Relaxed structures from a DFT study of an O vacancy near the interface of Al2O3 on Ga-terminated GaAs(001)

They can include metastable forms and reference structures, such as a clean host or a free molecule. Learned potentials proposed many of the starting structures, and made any amorphous part.

A reaction's end (Al56As48Ga56H3O94, charge +1), relaxed in HSE06:
257
Lattice="11.3358 0 0 0 11.3358 0 -0.0466 0.1965 31.2178" pbc="T T T"
O 1.763 4.095 0.225
Ga 8.671 8.699 0.155
Ga 2.569 8.825 0.24
Ga 8.171 2.744 0.254
Ga 5.807 5.487 0.331
Ga 0.133 11.254 0.326
Ga 5.266 0.473 0.493
Ga 2.868 2.909 0.984
As 9.819 4.288 1.387
As 1.261 7.144 1.473
As 7.072 7.261 1.482
As 9.898 10.049 1.746
As 4.105 10.053 1.71
As 1.344 1.335 1.922
As 6.972 1.458 1.873
As 4.38 4.436 1.969
Ga 8.465 5.735 2.923
Ga 11.224 2.962 3.002
Ga 2.698 5.84 3.045
Ga 5.614 8.597 3.005
Ga 11.301 8.523 3.06
Ga 8.453 0.036 3.202
Ga 5.71 2.956 3.344
Ga 2.792 11.344 3.308
As 9.853 1.552 4.514
As 1.337 4.34 4.459
As 9.857 7.112 4.455
As 4.171 7.219 4.469
As 7.005 9.946 4.537
As 4.215 1.497 4.627
As 7.148 4.425 4.579
As 1.33 9.913 4.59
Ga 11.267 0.088 5.921
Ga 2.747 2.937 5.95
Ga 11.279 5.736 5.917
Ga 5.6 5.792 5.903
Ga 8.452 8.524 5.919
Ga 5.635 0.062 5.997
Ga 8.486 2.94 5.988
Ga 2.793 8.566 5.987
As 4.202 4.354 7.335
As 9.862 9.983 7.328
As 1.35 1.485 7.365
As 7.055 1.508 7.38
As 9.898 4.333 7.396
As 1.362 7.142 7.369
As 7.018 7.156 7.373
As 4.202 9.989 7.398
Ga 2.774 0.07 8.795
Ga 8.476 0.066 8.767
Ga 5.607 2.925 8.77
Ga 11.284 2.892 8.803
Ga 2.799 5.75 8.78
Ga 8.441 5.729 8.785
Ga 5.622 8.578 8.807
Ga 11.287 8.588 8.775
As 4.206 1.49 10.191
As 9.874 1.457 10.229
As 1.384 4.319 10.172
As 7.027 4.318 10.224
As 4.193 7.174 10.228
As 9.854 7.167 10.184
As 1.37 9.982 10.237
As 7.066 10 10.19
Ga 2.771 2.898 11.585
Ga 8.425 2.856 11.63
Ga 5.627 5.772 11.634
Ga 11.306 5.752 11.556
Ga 8.45 8.575 11.624
Ga 5.648 11.408 11.588
Ga 2.779 8.568 11.691
Ga 11.302 11.399 11.673
As 9.901 4.307 12.94
As 4.167 4.33 12.977
As 4.271 10.019 13.046
As 7.008 1.444 13.1
As 1.392 1.518 13.069
As 1.34 7.099 13.073
As 7.008 7.225 13.08
As 9.901 9.921 13.079
Ga 8.536 5.767 14.3
Ga 2.91 0.151 14.435
Ga 5.517 2.93 14.406
Ga 11.308 2.996 14.444
Ga 2.762 5.654 14.471
Ga 8.438 11.28 14.463
Ga 11.309 8.513 14.553
Ga 5.557 8.593 14.592
As 7.017 4.418 15.629
As 9.888 1.447 15.761
As 1.605 9.951 15.774
As 9.91 6.933 15.944
As 4.013 7.167 15.899
As 4.145 1.65 16.006
As 1.315 4.342 15.999
As 7.103 9.949 16.086
Ga 0.252 0.192 16.944
Ga 8.227 2.778 16.863
Ga 5.626 5.819 17.068
Ga 5.797 0.359 17.226
Ga 8.233 8.023 17.316
Ga 2.375 2.751 17.555
Ga 2.668 8.558 17.64
H 9.285 4.801 17.707
Ga 0.244 5.884 17.765
O 0.945 7.736 17.942
O 7.05 1.814 17.984
O 6.678 7.169 17.965
H 5.052 4.761 18.118
O 1.3 1.261 18.158
O 9.197 3.946 18.154
O 11.162 10.459 18.423
O 4.294 8.368 18.701
O 4.774 11.186 18.69
Al 11.123 8.755 18.797
O 9.433 8.079 18.866
O 2.837 3.902 19.011
O 2.288 10 19.245
Al 5.84 7.655 19.538
Al 1.123 11.33 19.515
Al 7.324 2.265 19.678
Al 10.004 3.851 19.769
Al 3.941 9.71 19.834
Al 5.082 0.72 20.127
O 9.053 2.31 20.108
O 6.415 3.774 20.088
Al 4.393 4.041 20.057
O 0.334 3.278 20.21
Al 1.527 4.798 20.151
O 4.996 6.05 20.285
O 1.942 6.619 20.309
O 6.795 0.721 20.395
O 7.373 6.951 20.4
O 6.061 9.313 20.484
Al 8.9 7.753 20.57
O -0.022 8.627 20.586
O 4.343 2.233 20.681
O 9.01 4.901 20.825
Al 7.16 5.261 20.819
O 10.874 11.331 20.751
O 1.823 0.975 20.941
Al 3.523 6.704 21.077
O 8.745 9.415 21.135
O 3.828 8.444 21.214
Al 7.305 10.481 21.247
O 4.172 11.009 21.211
Al 9.691 1.165 21.264
O 3.108 4.659 21.287
Al 0.59 7.113 21.387
O 0.26 5.328 21.531
Al 0.871 2.295 21.587
Al 10.422 9.845 21.581
Al 3.322 1.242 21.85
O 9.874 7.153 22.033
O 8.527 0.326 22.182
Al 5.024 9.272 22.286
Al 9.965 5.309 22.375
O 10.698 2.001 22.467
O 6.754 5.241 22.535
O 2.149 2.762 22.764
O 3.558 6.542 22.938
O 6.459 10.347 22.863
O 1.062 7.688 23.001
Al 3.03 4.505 23.06
O 6.046 7.886 23.062
O 6.661 2.145 23.262
O 8.994 3.907 23.284
O 10.774 9.718 23.302
Al 5.406 6.203 23.373
O 3.974 0.892 23.463
Al 7.206 3.828 23.525
O 3.731 9.41 23.625
O 4.667 4.383 23.65
Al 7.663 0.37 23.753
Al 10.658 7.638 23.818
Al 2.648 7.929 23.803
Al 9.821 2.501 23.944
O 10.661 5.835 23.983
Al 7.154 8.867 24.116
O 1.471 0.703 24.226
Al 5.338 1.634 24.291
O 2.042 4.437 24.544
O 8.274 10.203 24.534
Al 0.385 10.673 24.476
Al 3.087 10.91 24.457
Al 1.533 2.578 24.592
O 8.784 7.823 24.677
O 8.779 1.415 24.798
O 11.154 3.105 24.887
O 1.772 9.712 25.018
O 5.31 6.304 25.113
O 6.441 0.511 25.199
O 6.838 4.247 25.17
Al 10.87 4.818 25.37
O 4.697 2.662 25.539
Al 5.04 4.468 25.466
O 2.314 7.192 25.463
O 11.032 8.196 25.544
Al 9.491 9.396 25.504
O 6.137 8.975 25.642
O 10.614 10.789 25.821
O 4.003 11.417 25.92
Al 2.242 5.467 26.012
Al 1.337 8.481 26.233
O 2.018 2.298 26.348
O 9.401 5.157 26.298
Al 7.813 1.155 26.407
Al 5.872 7.354 26.372
Al 5.662 10.546 26.386
Al 8.971 7.11 26.503
Al 3.701 1.741 26.605
O 3.743 4.878 26.642
Al 7.631 4.586 26.733
O 0.622 5.232 26.705
O 7.354 6.524 26.836
O 7.927 2.785 27.011
O 8.887 8.917 27.088
O 4.617 7.256 27.593
Al 10.547 11.097 27.553
O 6.714 11.494 27.592
O 2.086 9.029 27.749
O 9.095 0.708 27.776
Al 0.86 2.306 27.766
O 6.025 4.544 27.756
O 4.819 9.861 27.842
O 0.704 0.565 28.017
O 10.671 3.175 27.964
O 9.969 6.927 27.977
Al 10.407 5.182 28.076
O 4.337 1.671 28.219
Al 4.481 5.561 28.261
Al 9.014 2.65 28.402
Al 3.739 8.554 28.391
O 11.014 9.705 28.498
O 8.59 4.526 28.673
Al 9.665 8.554 28.764
Al 4.794 11.312 28.797
Al 1.418 10.355 28.928
O 1.867 2.856 29.094
O 2.973 5.44 29.058
Al 7.685 11.46 29.212
Al 6.919 4.847 29.263
O 3.004 11.302 29.3
Al 3.123 1.728 29.538
O 0.076 5.333 29.575
O 5.64 5.992 29.729
O 8.429 9.851 29.703
Al 1.704 4.593 29.775
O 8.289 1.855 29.855
O 3.514 8.517 30.064
O 6.004 11.455 30.073
H 10.778 0.963 30.404
O 9.782 7.726 30.454
O 1.167 10.14 30.705
O 6.926 4.229 30.899
O 3.938 1.972 31.051
Ga 10.853 6.259 31.137
